Relaxed point defects in CaZrO3 (Pnma)

Each is one defect in a periodic cell, named by the atoms that it adds and removes. Nearby atoms may have rearranged, and its site needn't be the most stable one. Unless it was free, the lattice is the bulk crystal's, which may come from another functional.

One interstitial P atom (Ca16O48PZr16, charge +1), loosely relaxed in r2SCAN:
81
Lattice="0 0 11.1571 -5.7707 -8.013 5.5785 5.7707 -8.013 5.5785" pbc="T T T"
Ca -0.256 -1.912 2.799
Zr -2.848 -3.997 2.919
O 1.222 -3.481 3.876
O -1.481 -3.175 4.312
O -0.241 -5.987 4.926
Zr 0.073 -3.983 5.445
Ca -2.594 -6.569 5.489
Zr 5.745 -7.994 5.581
Ca 3.188 -5.957 5.695
P -2.925 -4.075 5.784
O 0.236 -1.996 6.22
O -4.058 -7.767 6.737
O 1.722 -7.496 6.691
O 1.619 -4.472 6.729
O -1.578 -4.464 6.858
O -1.153 -7.548 7.242
O 4.629 -7.567 7.276
O -2.592 -10.019 7.797
O 3.093 -9.983 7.804
Ca 0.299 -6.002 8.28
Ca -0.25 -9.992 8.421
Zr -2.855 -7.996 8.419
Zr 2.892 -7.998 8.353
Zr 2.872 -4 8.396
Ca -0.286 -1.911 8.473
O -3.085 -6 9.022
O 2.605 -5.987 8.95
O 1.025 -11.701 9.374
O 1.097 -3.563 9.433
O -4.578 -8.464 9.504
O 1.196 -8.457 9.5
O -1.671 -8.534 10.045
O 4.094 -8.212 10.035
O -1.77 -11.579 10.109
O -1.75 -3.646 10.059
O -0.252 -14.025 10.576
O -0.231 -6.032 10.56
Zr -0.081 -11.97 11.142
Ca -3.199 -9.984 11.064
Ca 2.684 -9.496 11.236
Zr -5.721 -7.998 11.189
Zr -0.016 -8.006 11.151
Ca 3.231 -5.997 11.192
Zr 0.023 -4.027 11.175
Ca -2.579 -5.915 11.312
O 0.185 -2.028 11.676
O 0.297 -10.034 11.774
O -3.961 -7.597 12.192
O 1.774 -7.555 12.271
O 1.751 -4.453 12.256
O 1.624 -12.831 12.371
O -1.197 -12.505 12.83
O -1.159 -4.468 12.845
O -1.098 -7.63 12.864
O 4.649 -7.59 12.887
O -2.637 -10.044 13.315
O 3.149 -9.977 13.522
Ca 0.313 -6.051 13.837
Ca 0.261 -14.066 13.919
Zr -2.879 -8.058 13.878
Ca -0.314 -9.954 14.02
Zr 2.913 -7.954 14.031
Zr 2.794 -11.969 14.077
O -3.069 -6.054 14.371
O 2.647 -5.971 14.587
O 1.098 -11.521 15.03
O 1.135 -8.408 15.018
O -4.581 -8.401 15.064
O -1.719 -8.483 15.619
O -1.761 -11.59 15.667
O 4.013 -8.455 15.707
O -0.147 -13.981 16.21
Ca 2.635 -10.076 16.748
Ca -3.196 -10.006 16.707
Zr 0.071 -8.003 16.724
Zr 0.01 -11.998 16.781
O 0.265 -9.977 17.316
O 1.78 -12.338 17.841
O -1.13 -12.464 18.443
Ca 0.34 -13.968 19.496
Zr -2.851 -12.008 19.504

One interstitial P atom (Ca16O48PZr16, charge +3), loosely relaxed in r2SCAN:
81
Lattice="0 0 11.1571 -5.7707 -8.013 5.5785 5.7707 -8.013 5.5785" pbc="T T T"
Ca -0.362 -2.074 2.904
O 1.169 -3.532 3.94
O -1.729 -3.594 4.478
O -0.091 -6.008 4.984
Ca -3.532 -6.018 5.209
Zr 0.01 -4.043 5.531
Zr 5.666 -8.093 5.648
Ca 3.139 -6.006 5.714
O 0.16 -2.056 6.226
O 1.71 -7.57 6.741
O 1.711 -4.443 6.74
O -4.104 -7.665 6.781
P -1.953 -6.01 7.211
O 4.58 -7.541 7.287
O -1.077 -7.32 7.48
O -1.08 -4.697 7.477
O -2.566 -10.048 7.717
O 3.112 -9.999 7.814
Zr 2.9 -8.024 8.41
Ca -0.24 -10.071 8.502
Zr -3.037 -8.282 8.456
Ca 0.588 -6.006 8.507
Ca -0.239 -1.951 8.502
O -2.825 -6.01 8.628
O 2.781 -6.009 9.027
O -4.673 -8.539 9.494
O 1.15 -8.439 9.503
O 1.149 -3.586 9.501
O 1.189 -11.679 9.553
O -1.742 -11.541 10.061
O -1.777 -8.496 10.065
O 4.042 -8.497 10.081
O -1.78 -3.534 10.065
O -0.281 -6.012 10.622
O -0.131 -14.025 10.659
Ca 2.572 -10.051 11.05
Zr -0.1 -11.943 11.227
Ca -3.241 -10.05 11.183
Zr -0.023 -8.013 11.179
Zr 5.722 -8.047 11.214
Zr -0.023 -4.009 11.18
Ca -2.609 -6.004 11.311
Ca 3.197 -6.012 11.281
O 0.222 -9.996 11.788
O 0.221 -2.027 11.787
O -4 -7.723 12.166
O 1.706 -7.547 12.305
O 1.704 -4.477 12.307
O 1.666 -12.376 12.361
O -1.191 -12.492 12.867
O -1.144 -7.591 12.872
O 4.607 -7.548 12.875
O -1.148 -4.434 12.869
O 3.205 -9.987 13.295
O -2.66 -10.033 13.394
Ca 0.285 -6.012 13.842
Ca 0.229 -14.025 13.872
Zr -2.892 -8.04 13.898
Zr -2.868 -12.008 13.99
Zr 2.731 -11.751 14.033
Zr 2.872 -7.98 13.96
Zr 2.871 -4.04 13.96
Ca -0.362 -9.942 14.059
O -3.187 -6.009 14.18
O 2.69 -6.01 14.574
O 1.099 -11.491 15.073
O 1.166 -8.483 15.094
O -4.583 -8.352 15.13
O 4.027 -8.499 15.639
O -1.734 -8.415 15.639
O -1.729 -11.529 15.66
O -0.152 -14.021 16.186
Ca -3.199 -9.976 16.629
Zr 0.011 -7.975 16.687
Zr -0.05 -11.985 16.793
Ca 2.529 -9.99 16.762
O 0.159 -9.96 17.382
O 1.768 -12.304 17.748
O -1.165 -12.484 18.453
Ca 0.196 -14.022 19.484
Zr 2.88 -11.992 19.48

One interstitial P atom (Ca16O48PZr16, charge +5), loosely relaxed in r2SCAN:
81
Lattice="0 0 11.1571 -5.7707 -8.013 5.5785 5.7707 -8.013 5.5785" pbc="T T T"
Ca -0.295 -1.992 2.969
O 1.18 -3.523 3.881
O -1.692 -3.577 4.488
O -0.061 -6.01 5.067
Ca 3.127 -6.006 5.648
Zr 0.089 -3.957 5.552
Ca -2.005 -6.01 6.146
O 0.293 -1.974 6.127
O -4.125 -7.227 6.215
O 1.802 -7.625 6.667
O 1.801 -4.392 6.669
O 4.665 -7.575 7.214
O -1.052 -7.655 7.332
O -1.051 -4.364 7.33
O -2.699 -9.966 7.714
O 3.118 -10.041 7.799
Ca -0.239 -9.92 8.345
Ca 0.403 -6.01 8.336
Ca -0.237 -2.099 8.345
Zr 2.859 -11.916 8.415
Zr 2.911 -7.998 8.374
Zr -2.796 -8.068 8.491
Zr -2.796 -3.953 8.488
O -3.091 -6.01 8.601
O 2.745 -6.01 8.929
O -4.602 -8.352 9.419
O 1.122 -11.436 9.53
O 1.178 -8.388 9.519
O 1.179 -3.631 9.519
O -1.779 -11.491 10.019
O 4.105 -8.483 10.006
O -1.751 -8.496 10.095
O -1.751 -3.525 10.093
O -0.114 -14.023 10.452
O -0.333 -6.009 10.522
P 1.366 -14.023 10.867
Ca 2.63 -9.946 11.032
Zr -0.194 -11.669 11.14
Ca -3.219 -10.02 11.116
Zr -0.193 -0.352 11.14
Zr -0.005 -7.923 11.204
Ca 3.188 -6.009 11.237
Zr -0.004 -4.095 11.204
Ca -2.642 -6.009 11.312
O 1.646 -12.805 11.792
O 0.264 -9.924 11.88
O 0.264 -2.096 11.88
O 1.675 -7.49 12.285
O 1.674 -4.531 12.288
O -4.105 -7.486 12.4
O -1.106 -12.456 12.793
O 4.545 -7.597 12.772
O -1.27 -7.466 12.855
O -1.269 -4.553 12.855
O 3.073 -10.067 13.293
O -2.654 -9.99 13.377
Zr 2.853 -8.022 13.893
Ca 0.302 -6.012 13.914
Zr 2.855 -3.995 13.894
Ca 0.23 -14.023 13.968
Zr -2.859 -12.035 13.953
Zr -2.913 -8.115 13.996
Ca -0.296 -10.026 14.128
O 2.732 -6.01 14.528
O 1.172 -11.677 14.998
O 1.18 -8.497 15.038
O -4.649 -8.596 15.108
O -3.479 -6.009 15.202
O -1.666 -11.55 15.583
O 3.99 -8.543 15.597
O -1.693 -8.443 15.646
O -0.209 -14.023 16.207
Ca -3.141 -10.087 16.609
Zr 0.005 -16.017 16.731
Zr 0.004 -12.027 16.73
Ca 2.552 -10.016 16.696
Zr 0.088 -8.063 16.709
O 0.294 -10.045 17.285
O 1.664 -12.548 17.98
O -1.224 -12.436 18.351
Ca 0.166 -14.024 19.22

One interstitial P atom (Ca16O48PZr16, charge -2, atomic moments summing to 0.7 μB), loosely relaxed in r2SCAN:
81
Lattice="0 0 11.1571 -5.7707 -8.013 5.5785 5.7707 -8.013 5.5785" pbc="T T T"
Ca -0.035 -1.724 2.747
Zr 2.853 -4.095 2.868
O 1.151 -3.47 3.897
O -1.713 -3.491 4.484
O -0.237 -5.934 5.14
Ca -2.585 -5.414 5.445
P -2.869 -8.003 5.581
Zr 0.069 -3.915 5.573
Zr -0.114 -7.995 5.672
Ca 3.231 -6.054 5.683
O 0.255 -1.978 6.286
O 1.689 -7.514 6.707
O 1.776 -4.427 6.653
O 4.469 -7.468 7.074
O -4.63 -7.811 7.327
O -1.151 -4.37 7.272
O -0.815 -7.752 7.646
O 3.227 -9.967 7.69
O -2.695 -10.11 7.911
Ca 0.379 -5.932 8.229
Zr -2.798 -8.023 8.3
Zr 2.924 -7.978 8.307
Zr -2.878 -4.028 8.4
Ca -0.279 -9.96 8.464
Ca -0.345 -2.063 8.509
O -3.072 -6.033 8.932
O 2.715 -5.986 8.958
O 1.25 -11.539 9.51
O 1.186 -3.626 9.466
O 1.316 -8.521 9.566
O -4.384 -8.541 9.748
O 4.185 -8.443 9.947
O -1.648 -8.602 10.003
O -1.727 -11.651 10.081
O -1.741 -3.57 10.084
O -0.22 -6.018 10.452
O -0.119 -14.002 10.565
Zr 0.014 -11.988 11.146
Ca -3.107 -9.986 11.078
Ca 2.618 -9.898 11.06
Zr -0.034 -7.998 11.111
Zr -5.701 -8.011 11.204
Ca -2.628 -6.023 11.239
Zr -0.034 -4.082 11.165
Ca 3.19 -6.11 11.255
O 0.271 -2.062 11.596
O 0.241 -10.007 11.748
O -4.087 -7.407 12.313
O 1.753 -4.5 12.25
O 1.662 -12.452 12.354
O 1.623 -7.565 12.365
O -1.35 -7.471 12.569
O 4.49 -7.488 12.749
O -1.157 -12.444 12.809
O -1.113 -4.526 12.842
O -2.664 -9.977 13.386
O 3.09 -10.023 13.359
Ca 0.231 -13.99 13.87
Zr -2.859 -11.982 13.916
Ca -0.197 -10.032 14.024
Zr -2.938 -7.986 14.017
Zr 2.882 -8.031 14.007
Ca 0.07 -6.275 13.992
O -3.039 -5.899 14.403
O 2.58 -6.041 14.623
O -4.92 -8.258 14.67
O -1.109 -8.201 14.992
O 1.192 -11.576 15.086
O 1.335 -8.536 15.239
O -1.629 -11.574 15.544
O 4.116 -8.495 15.608
O -0.203 -14.014 16.147
Ca 2.573 -9.955 16.631
Zr -5.623 -8.014 16.646
Zr 0.022 -12.033 16.749
Ca -3.151 -10.587 16.868
O 0.154 -10.02 17.33
O 1.764 -12.369 17.813
O -1.211 -12.483 18.387
Ca 0.314 -14.063 19.431
Zr 2.955 -11.912 19.447

One interstitial P atom (Ca16O48PZr16, atomic moments summing to 0.6 μB), loosely relaxed in r2SCAN:
81
Lattice="0 0 11.1571 -5.7707 -8.013 5.5785 5.7707 -8.013 5.5785" pbc="T T T"
Ca -0.227 -1.918 2.8
Zr 2.901 -4.033 2.885
O 1.139 -3.533 3.879
O -1.735 -3.566 4.467
O -0.329 -6.015 5.057
Ca -2.663 -5.425 5.494
Zr 0.06 -3.984 5.57
Zr -0.046 -7.97 5.73
Ca 3.275 -6.127 5.691
O 0.257 -2.005 6.155
O 1.78 -7.632 6.655
O 1.725 -4.538 6.667
O -4.119 -7.304 6.797
O 4.655 -7.632 7.199
O -1.161 -4.356 7.267
O 3.144 -10.028 7.709
O -0.763 -7.713 7.696
O -2.65 -10.005 7.895
Zr -2.736 -7.96 8.346
Zr 2.921 -8.024 8.356
Ca 0.36 -5.877 8.351
Ca -0.321 -2.114 8.395
Ca -0.243 -9.976 8.473
O 2.693 -6.045 8.934
O -3.046 -5.962 8.979
O -4.553 -8.406 9.442
O 1.222 -11.592 9.509
O 1.199 -3.645 9.479
O 1.293 -8.53 9.601
O 4.129 -8.533 9.979
O -1.709 -11.507 10.079
O -1.752 -8.379 10.134
O -1.694 -3.46 10.074
O -0.153 -13.993 10.55
O -0.224 -5.989 10.585
Ca -3.18 -9.909 11.047
Ca 2.6 -9.983 11.091
Zr -5.754 -8.007 11.123
Zr -0.017 -11.987 11.166
Zr 0.01 -8.001 11.19
Ca 3.199 -6.03 11.234
Zr -0.035 -4.014 11.172
Ca -2.561 -6.094 11.252
O 0.368 -1.984 11.677
O 0.215 -9.991 11.764
O -3.986 -7.624 12.17
O 1.674 -7.483 12.343
O 1.753 -4.445 12.288
O 1.681 -12.309 12.353
O 4.512 -7.473 12.714
O -1.169 -12.565 12.788
O -1.188 -7.595 12.87
O -1.111 -4.461 12.864
O -2.694 -10.043 13.331
O 3.122 -9.962 13.386
Ca 0.297 -14.086 13.855
Zr -2.841 -12.034 13.879
Zr -3.011 -8.045 13.939
Ca 0.264 -6.076 13.931
Zr 2.877 -11.986 14.014
Ca -0.255 -9.94 14.037
Zr 2.891 -7.986 13.968
O -3.096 -6.006 14.428
O -4.977 -8.281 14.618
O 2.664 -5.983 14.616
O 1.206 -11.456 15.108
O 1.161 -8.384 15.121
O -1.642 -11.695 15.535
O -1.6 -8.691 15.506
O 4.037 -8.372 15.666
O -0.187 -14.027 16.131
Ca 2.545 -9.884 16.631
Zr -5.657 -8.032 16.596
Zr 0.052 -12.031 16.728
P -2.823 -8.037 16.696
Ca -3.085 -10.621 16.842
O 0.19 -10.023 17.348
O 1.738 -12.516 17.82
O -1.203 -12.422 18.378
Ca 0.267 -14.038 19.425
Zr 2.899 -11.98 19.442

One interstitial P atom (Ca16O48PZr16, charge +2, atomic moments summing to 0.6 μB), loosely relaxed in r2SCAN:
81
Lattice="0 0 11.1571 -5.7707 -8.013 5.5785 5.7707 -8.013 5.5785" pbc="T T T"
Ca -0.365 -1.89 2.891
O 1.13 -3.458 3.819
O -1.733 -3.422 4.424
O -0.189 -6.002 5.022
Zr -0.052 -3.909 5.454
Ca 3.223 -6.009 5.599
Ca -2.606 -6.013 5.675
O 0.202 -1.972 6.144
O 1.77 -4.337 6.549
O 1.764 -7.67 6.552
O -4.097 -7.479 6.8
O -1.276 -7.578 7.083
O -1.262 -4.41 7.09
O 4.58 -7.563 7.282
Ca 0.537 -5.999 7.468
O -2.653 -10.057 7.715
O 3.065 -9.997 7.757
Zr -2.872 -8.18 8.319
Zr 2.845 -11.958 8.415
Ca -0.272 -10.105 8.438
Zr 2.818 -8.017 8.356
Zr 2.831 -4.002 8.358
Ca -0.272 -1.947 8.433
O 2.482 -6.009 8.861
O -2.719 -6.01 9.305
P -1.105 -6.022 9.353
O 1.161 -8.554 9.533
O -4.591 -8.374 9.476
O 1.165 -3.481 9.537
O 1.182 -11.549 9.585
O -1.724 -11.658 10.026
O -1.707 -8.667 10.019
O 4.018 -8.405 10.018
O -1.698 -3.368 10.019
O -0.207 -14.028 10.57
O -0.597 -6.013 10.853
Ca 2.579 -9.942 11.04
Ca -3.208 -10.122 11.086
Zr -0.019 -15.994 11.192
Zr -0.014 -12.062 11.205
Zr -0.05 -8.192 11.207
Zr 5.735 -7.99 11.158
Ca 3.131 -6.018 11.168
Zr -0.048 -3.839 11.215
Ca -2.761 -6.006 11.694
O 0.248 -10.069 11.843
O 0.249 -1.961 11.84
O 1.65 -7.53 12.231
O 1.655 -4.501 12.234
O 1.675 -12.576 12.394
O -4.185 -7.578 12.392
O 4.535 -7.515 12.801
O -1.189 -12.491 12.864
O -1.226 -7.636 12.854
O -1.224 -4.399 12.858
O -2.707 -10.036 13.339
O 3.116 -9.975 13.298
Ca 0.218 -6.023 13.827
Ca 0.28 -14.04 13.872
Zr 2.895 -11.857 13.904
Zr 2.842 -7.967 13.922
Zr 2.84 -4.057 13.922
Zr -2.933 -8.074 13.992
Ca -0.364 -10.111 14.052
O -3.074 -6.011 14.491
O 2.555 -6.01 14.543
O 1.115 -8.532 14.973
O 1.195 -11.621 15.072
O -4.597 -8.502 15.153
O -1.745 -11.61 15.595
O -1.734 -8.58 15.581
O 4.038 -8.388 15.602
O -0.231 -14.016 16.125
Ca -3.191 -10.079 16.614
Zr -0.052 -8.103 16.623
Zr -0.034 -12.036 16.731
Ca 2.558 -9.925 16.66
O 0.199 -10.035 17.306
O 1.593 -12.439 17.967
O -1.224 -12.492 18.388
Ca 0.246 -14.016 19.449

One interstitial P atom (Ca16O48PZr16, charge +4, atomic moments summing to 0.7 μB), loosely relaxed in r2SCAN:
81
Lattice="0 0 11.1571 -5.7707 -8.013 5.5785 5.7707 -8.013 5.5785" pbc="T T T"
Ca -0.367 -2.098 2.883
O 1.166 -3.555 3.948
O -1.733 -3.594 4.451
O -0.275 -6.008 5
Ca -3.42 -6.016 5.141
Zr -0.005 -4.045 5.517
Zr 5.705 -8.069 5.649
Ca 3.173 -6.008 5.733
O 0.119 -2.073 6.233
O 1.679 -7.548 6.738
O 1.68 -4.469 6.738
O -3.97 -7.551 6.803
O 4.604 -7.542 7.286
O -1.213 -7.28 7.449
P -2.102 -6.007 7.409
O -1.212 -4.736 7.45
O -2.577 -10.091 7.721
O 3.117 -9.983 7.8
Zr 2.902 -8.015 8.405
Ca -0.233 -10.112 8.513
Zr -3.054 -8.366 8.494
Ca 0.584 -6.008 8.457
Ca -0.233 -1.91 8.512
O -2.89 -6.009 8.767
O 2.772 -6.01 9.007
O -4.71 -8.578 9.487
O 1.143 -8.44 9.476
O 1.142 -3.584 9.476
O 1.217 -11.7 9.557
O -1.756 -8.54 10.047
O -1.759 -3.485 10.049
O -1.713 -11.584 10.083
O 4.027 -8.472 10.08
O -0.281 -6.011 10.591
O -0.045 -14.024 10.658
Ca 2.607 -10.046 11.04
Zr -0.064 -11.966 11.228
Ca -3.256 -10.093 11.192
Zr 5.711 -8.054 11.218
Zr 0.003 -8.013 11.169
Zr 0.004 -4.009 11.17
Ca 3.2 -6.012 11.26
Ca -2.599 -6.007 11.363
O 0.291 -10.02 11.788
O 0.289 -2.003 11.786
O -3.997 -7.765 12.137
O 1.708 -7.531 12.309
O 1.707 -4.492 12.31
O 1.804 -12.489 12.383
O -1.138 -7.609 12.848
O -1.141 -4.413 12.845
O -1.166 -12.493 12.865
O 4.613 -7.545 12.888
O 3.195 -9.942 13.299
O -2.655 -10.05 13.378
Ca 0.252 -6.01 13.847
Ca 0.237 -14.025 13.894
Zr -2.894 -8.06 13.867
Zr -2.867 -12.018 13.983
Ca -0.367 -9.919 14.04
Zr 2.875 -7.946 13.962
Zr 2.874 -4.073 13.962
Zr 2.716 -11.665 14.073
O -3.165 -6.01 14.104
O 2.658 -6.01 14.616
O 1.061 -11.451 15.066
O 1.163 -8.461 15.104
O -4.555 -8.332 15.132
O -1.736 -8.419 15.609
O -1.745 -11.557 15.66
O 4.056 -8.453 15.661
O -0.146 -14.022 16.203
Ca -3.165 -9.982 16.619
Zr -0.006 -7.972 16.675
Zr -0.062 -11.978 16.797
Ca 2.513 -9.942 16.772
O 0.116 -9.944 17.39
O 1.771 -12.265 17.719
O -1.16 -12.486 18.466
Zr 2.878 -11.972 19.449
Ca 0.212 -14.021 19.477

One interstitial Co atom (Ca16CoO48Zr16, charge +3, atomic moments summing to 3.8 μB), loosely relaxed in r2SCAN:
81
Lattice="0 0 11.1571 -5.7707 -8.013 5.5785 5.7707 -8.013 5.5785" pbc="T T T"
Ca -0.315 -2.016 2.84
O 1.166 -3.555 3.831
O -1.715 -3.479 4.608
O -0.223 -6.076 4.866
Zr 0.358 -4.296 5.467
Zr -5.74 -7.981 5.609
Ca 3.286 -6.086 5.629
Ca -2.588 -6.012 5.674
Co -1.573 -2.765 6.244
O 0.182 -2.105 6.204
O 1.881 -4.532 6.648
O -4.067 -7.486 6.723
O 1.732 -7.541 6.665
O -1.139 -4.426 7.139
O -1.173 -7.548 7.227
O 4.597 -7.516 7.257
O -2.639 -10.018 7.751
O 3.085 -9.981 7.867
Zr -2.909 -8.039 8.345
Zr 2.895 -7.952 8.335
Ca 0.282 -6.082 8.363
Ca -0.319 -9.965 8.457
Ca -0.198 -1.914 8.623
O -3.097 -6.002 8.968
O 2.643 -5.985 8.986
O 1.055 -8.303 9.425
O 1.172 -11.463 9.511
O -4.629 -8.493 9.476
O 1.194 -3.531 9.498
O -1.739 -11.572 10.04
O -1.684 -3.447 9.989
O 3.989 -8.453 10.101
O -1.79 -8.418 10.054
O -0.213 -13.993 10.573
O -0.327 -5.944 10.587
Ca 2.161 -9.733 10.807
Ca -3.125 -9.979 11.117
Zr -0.016 -12.01 11.17
Zr -0.126 -7.925 11.173
Ca 3.174 -6.037 11.239
Zr -0.001 -3.97 11.17
Ca -2.666 -6.05 11.255
O 0.08 -9.956 11.71
O 0.242 -1.964 11.738
O 1.749 -12.408 12.287
O -4.08 -7.618 12.292
O 1.672 -7.595 12.253
O 1.719 -4.474 12.26
O 4.599 -7.567 12.825
O -1.231 -7.445 12.826
O -1.103 -12.416 12.893
O -1.137 -4.319 12.912
O 3.239 -10.034 13.159
O -2.674 -10.003 13.384
Ca 0.311 -5.976 13.754
Ca 0.292 -14.012 13.863
Zr 2.878 -7.962 13.947
Zr 2.834 -12.084 14.049
Zr -2.841 -12.015 13.997
Ca -0.306 -10.053 14.014
Zr -2.87 -7.999 13.982
O 2.629 -6.022 14.534
O -3.119 -5.967 14.57
O 1.196 -11.546 15.083
O 1.225 -8.577 15.065
O -4.573 -8.396 15.108
O -1.688 -11.56 15.648
O -1.691 -8.501 15.614
O 4.074 -8.438 15.598
O -0.193 -14.023 16.139
Ca -3.171 -10.025 16.638
Zr -0.004 -15.976 16.709
Ca 2.626 -9.973 16.696
Zr 0.013 -8.084 16.727
Zr 0.001 -12.01 16.766
O 0.259 -10.033 17.371
O 1.74 -12.481 17.871
O -1.146 -12.522 18.414
Ca 0.29 -14.081 19.465
Zr -2.831 -12.017 19.484
Zr 2.835 -12.012 19.508

One interstitial Co atom (Ca16CoO48Zr16, charge +1, atomic moments summing to 2 μB), loosely relaxed in r2SCAN:
81
Lattice="0 0 11.1571 -5.7707 -8.013 5.5785 5.7707 -8.013 5.5785" pbc="T T T"
Ca -0.285 -2.013 2.848
O 1.169 -3.575 3.883
O -1.623 -3.38 4.374
O -0.278 -6.013 4.989
Ca -2.607 -6.517 5.537
Co -2.846 -4.005 5.613
Zr 0.029 -4.023 5.577
Ca 3.196 -5.969 5.66
O 0.235 -1.999 6.169
O -4.097 -7.682 6.739
O 1.706 -7.502 6.663
O 1.73 -4.435 6.669
O 4.579 -7.488 7.228
O -1.2 -4.4 7.239
O -1.184 -7.592 7.251
O 3.109 -9.973 7.741
O -2.632 -10.037 7.783
Zr 2.881 -7.98 8.317
Ca 0.268 -6.023 8.278
Zr -2.897 -8.034 8.408
Zr -2.897 -4.027 8.435
Zr 2.866 -3.994 8.38
Ca -0.327 -1.969 8.418
Ca -0.283 -9.996 8.461
O 2.617 -5.976 8.946
O -3.122 -6.039 9
O 1.226 -11.559 9.538
O -4.605 -8.518 9.494
O 1.152 -8.403 9.471
O 1.133 -3.511 9.456
O 4.066 -8.331 9.999
O -1.721 -11.582 10.051
O -1.727 -8.517 10.062
O -1.761 -3.591 10.083
O -0.268 -5.998 10.543
O -0.233 -14.012 10.559
Ca -3.207 -10.06 11.059
Zr 0.008 -4.002 11.149
Zr -0.033 -11.993 11.16
Ca 2.55 -9.519 11.16
Zr -5.751 -8.008 11.15
Zr -0.065 -7.974 11.153
Ca -2.601 -5.96 11.249
Ca 3.194 -6.001 11.206
O 0.246 -9.993 11.747
O 0.202 -2.007 11.727
O 1.737 -7.568 12.243
O -4.044 -7.529 12.242
O 1.737 -4.456 12.24
O 1.628 -12.63 12.364
O 4.6 -7.624 12.842
O -1.158 -7.524 12.842
O -1.164 -12.431 12.857
O -1.14 -4.427 12.852
O -2.648 -10.008 13.32
O 3.062 -10.015 13.41
Ca 0.274 -14.013 13.882
Zr -2.894 -8.036 13.883
Ca 0.285 -5.984 13.887
Ca -0.302 -10.039 14.006
Zr 2.868 -7.991 13.991
O -3.094 -6 14.467
O 2.631 -6.01 14.558
O 1.124 -8.474 15.038
O -4.622 -8.393 15.043
O 1.132 -11.576 15.054
O -1.749 -11.554 15.645
O 4.014 -8.476 15.646
O -1.762 -8.449 15.635
O -0.217 -14.007 16.162
Zr -0.028 -12.013 16.744
Ca -3.211 -10.023 16.681
Ca 2.576 -10.046 16.654
Zr 0.036 -8.035 16.735
Zr 5.726 -8.014 16.733
O 0.239 -10.01 17.347
O 1.74 -12.409 17.823
O -1.144 -12.508 18.435
Ca 0.302 -14.069 19.458
Zr -2.878 -12.026 19.504
Zr 2.881 -11.991 19.473

One interstitial Co atom (Ca16CoO48Zr16, charge -1), loosely relaxed in r2SCAN:
81
Lattice="0 0 11.1571 -5.7707 -8.013 5.5785 5.7707 -8.013 5.5785" pbc="T T T"
Ca -0.254 -1.96 2.805
O 1.129 -3.552 3.873
O -1.745 -3.577 4.475
O -0.254 -5.998 4.968
Ca -2.643 -5.578 5.482
Zr -0.005 -7.993 5.573
Zr 0.054 -4.005 5.572
Ca 3.301 -6.135 5.669
Co -2.647 -7.984 5.809
O 0.242 -2.022 6.174
O 1.751 -7.584 6.683
O 1.735 -4.535 6.665
O -4.111 -7.348 6.849
O 4.649 -7.583 7.213
O -1.141 -7.662 7.297
O -1.153 -4.442 7.269
O 3.164 -10.007 7.717
O -2.67 -10.031 7.923
Ca 0.323 -6.034 8.289
Zr -2.87 -12.035 8.447
Ca -0.305 -9.961 8.439
Zr -2.89 -7.977 8.434
Zr 2.941 -8.006 8.353
Zr -2.88 -4.004 8.42
Ca -0.32 -2.099 8.421
O 2.673 -6.031 8.953
O -3.092 -5.968 9.062
O 1.199 -11.538 9.482
O -4.615 -8.484 9.486
O 1.186 -8.454 9.487
O 1.183 -3.612 9.46
O 4.079 -8.511 10.021
O -1.723 -11.525 10.098
O -1.718 -8.416 10.107
O -1.685 -3.456 10.053
O -0.132 -13.976 10.547
O -0.232 -5.99 10.56
Ca 2.603 -9.993 11.088
Ca -3.169 -9.917 11.13
Zr -0.008 -4.009 11.146
Zr -0.007 -11.987 11.154
Zr -5.751 -8.009 11.17
Zr 0.017 -7.993 11.2
Ca 3.219 -5.999 11.235
Ca -2.557 -6.102 11.345
O 0.336 -1.986 11.685
O 0.251 -9.988 11.756
O -4.006 -7.637 12.217
O 1.703 -12.355 12.328
O 1.715 -7.492 12.293
O 1.766 -4.419 12.264
O 4.533 -7.46 12.737
O -1.157 -12.505 12.808
O -1.113 -4.434 12.846
O -1.168 -7.593 12.876
O -2.684 -10.039 13.382
O 3.151 -9.991 13.357
Ca 0.285 -14.032 13.85
Zr -2.868 -12.038 13.904
Ca 0.302 -6.032 13.872
Ca -0.294 -9.971 14.022
Zr 2.925 -8 13.965
Zr -2.975 -8.045 14.125
O -3.097 -5.971 14.395
O 2.657 -5.997 14.593
O -4.956 -8.286 14.651
O 1.192 -8.451 15.044
O 1.192 -11.487 15.071
O -1.668 -11.692 15.575
O -1.592 -8.685 15.555
O 4.054 -8.366 15.652
O -0.185 -14.03 16.135
Ca 2.598 -9.907 16.629
Zr -5.528 -8.003 16.631
Zr 0.057 -12.019 16.726
Ca -3.088 -10.423 16.816
O 0.252 -10.026 17.344
O 1.756 -12.489 17.808
O -1.166 -12.419 18.405
Ca 0.296 -14.051 19.418
Zr 2.891 -11.965 19.46
